Relaxed crystal structures

AlP (F-43m), relaxed in r2SCAN:
{"group": "F-43m", "cell": {"a": 5.479}, "sites": [["Al", "4a", 0, 0, 0], ["P", "4c", 0.25, 0.25, 0.25]]}

ZnP2 (P41212), relaxed in r2SCAN:
{"group": "P4_12_12", "cell": {"a": 5.059, "c": 18.433}, "sites": [["Zn", "8b", 0.1543, 0.6375, 0.0509], ["P", "8b", 0.9913, 0.9822, 0.126], ["P", "8b", 0.8192, 0.3033, 0.059]]}

ZnP2 (Pna21), relaxed in r2SCAN:
{"group": "Pna2_1", "cell": {"a": 9.23, "b": 5.107, "c": 5.005}, "sites": [["Zn", "4a", 0.1481, 0.9031, 0.6375], ["P", "4a", 0.9965, 0.7415, 0.9814], ["P", "4a", 0.1319, 0.5695, 0.3021]]}

CdZnP4 (Pc), relaxed in r2SCAN:
{"group": "Pc", "cell": {"a": 5.113, "b": 5.265, "c": 9.559, "beta": 91.31}, "sites": [["Zn", "2a", 0.6375, 0.6614, 0.148], ["Cd", "2a", 0.1329, 0.8607, 0.8456], ["P", "2a", 0.9726, 0.498, 0.0013], ["P", "2a", 0.4932, 0.03, 0.0115], ["P", "2a", 0.3062, 0.3353, 0.1256], ["P", "2a", 0.7838, 0.2061, 0.8747]]}

ZnGa2P2S (Pmn21), relaxed in r2SCAN:
{"group": "Pmn2_1", "cell": {"a": 3.84, "b": 11.535, "c": 5.436}, "sites": [["Zn", "2a", 0, 0.0868, 0], ["Ga", "2a", 0, 0.7465, -0.0059], ["Ga", "2a", 0, 0.4163, -0.0196], ["S", "2a", 0, 0.9171, 0.7557], ["P", "2a", 0, 0.2472, 0.7393], ["P", "2a", 0, 0.5843, 0.7317]]}

ZnAl2P2S (Pmn21), relaxed in r2SCAN:
{"group": "Pmn2_1", "cell": {"a": 3.856, "b": 11.54, "c": 5.449}, "sites": [["Zn", "2a", 0, 0.0884, 0], ["Al", "2a", 0, 0.7503, -0.0081], ["Al", "2a", 0, 0.4164, -0.0182], ["S", "2a", 0, 0.9174, 0.7574], ["P", "2a", 0, 0.2474, 0.7378], ["P", "2a", 0, 0.5855, 0.7338]]}

ZnAl2P2S (Pca21), relaxed in r2SCAN:
{"group": "Pca2_1", "cell": {"a": 6.667, "b": 11.514, "c": 6.322}, "sites": [["Zn", "4a", 0.5828, 0.0883, 0], ["Al", "4a", 0.0839, 0.2495, -0.0106], ["Al", "4a", 0.5788, 0.4164, -0.0157], ["S", "4a", 0.5794, 0.0829, 0.3771], ["P", "4a", 0.0854, 0.2478, 0.362], ["P", "4a", 0.5865, 0.4145, 0.3598]]}

ZnAl2P2S (Cmc21), relaxed in HSEsol:
{"group": "Cmc2_1", "cell": {"a": 3.843, "b": 19.808, "c": 6.285}, "sites": [["Zn", "4a", 0, 0.4405, 0], ["Al", "4a", 0, 0.1124, 0.0089], ["Al", "4a", 0, 0.7792, -0.009], ["S", "4a", 0, 0.443, 0.3848], ["P", "4a", 0, 0.1089, 0.3763], ["P", "4a", 0, 0.7786, 0.3682]]}

MgAl2P2S (Pmn21), relaxed in HSEsol:
{"group": "Pmn2_1", "cell": {"a": 3.881, "b": 11.71, "c": 5.524}, "sites": [["Mg", "2a", 0, 0.0893, 0], ["Al", "2a", 0, 0.7403, 0.9827], ["Al", "2a", 0, 0.4193, 0.9671], ["S", "2a", 0, 0.9101, 0.7678], ["P", "2a", 0, 0.2558, 0.7203], ["P", "2a", 0, 0.5834, 0.7153]]}

ZnAl2P2S (Imm2), relaxed in r2SCAN:
{"group": "Imm2", "cell": {"a": 3.858, "b": 34.623, "c": 5.443}, "sites": [["Zn", "2a", 0, 0, 0], ["Zn", "4d", 0, 0.2209, 0.0184], ["Al", "4d", 0, 0.5561, 0.0121], ["Al", "4d", 0, 0.1116, -0.0005], ["Al", "4d", 0, 0.6664, 0.0109], ["S", "2b", 0, 0.5, 0.7711], ["S", "4d", 0, 0.7221, 0.7758], ["P", "4d", 0, 0.0554, 0.7574], ["P", "4d", 0, 0.6111, 0.7522], ["P", "4d", 0, 0.168, 0.7566]]}

ZnAl2P2S (P3m1), relaxed in r2SCAN:
{"group": "P3m1", "cell": {"a": 3.858, "c": 9.42}, "sites": [["Zn", "1a", 0, 0, 0], ["P", "1a", 0, 0, 0.2463], ["Al", "1b", "1/3", "2/3", 0.3279], ["P", "1b", "1/3", "2/3", 0.5824], ["Al", "1c", "2/3", "1/3", 0.6636], ["S", "1c", "2/3", "1/3", 0.907]]}

ZnAl2P2S (P3m1), relaxed in r2SCAN:
{"group": "P3m1", "cell": {"a": 3.859, "c": 18.863}, "sites": [["Zn", "1a", 0, 0, 0], ["P", "1a", 0, 0, 0.1232], ["Al", "1b", "1/3", "2/3", 0.1638], ["P", "1b", "1/3", "2/3", 0.291], ["Al", "1c", "2/3", "1/3", 0.3318], ["P", "1c", "2/3", "1/3", 0.459], ["Al", "1a", 0, 0, 0.4998], ["P", "1a", 0, 0, 0.6271], ["Al", "1b", "1/3", "2/3", 0.6674], ["S", "1b", "1/3", "2/3", 0.7892], ["Zn", "1c", "2/3", "1/3", 0.8341], ["S", "1c", "2/3", "1/3", 0.9539]]}
